Relaxed surfaces of Hf3N2In2 (R-3m)

Miller indices refer to the conventional cell with roughly a = 3.2 Å, c = 38.4 Å. A slab's termination, or an adsorbate's site, needn't be the most stable one. Unless it was free, the lattice is the bulk crystal's, which may come from another functional.

A (0001) slab (3 Hf, 2 In and 2 N atoms), relaxed in r2SCAN:
7
Lattice="3.2041 0 0 -1.6021 2.7748 0 0 0 25.1785" pbc="T T F"
In 0 0 7.486
Hf 0 1.85 9.97
N 1.602 0.925 11.32
Hf 0 0 12.589
N 0 1.85 13.859
Hf 1.602 0.925 15.209
In 0 0 17.693
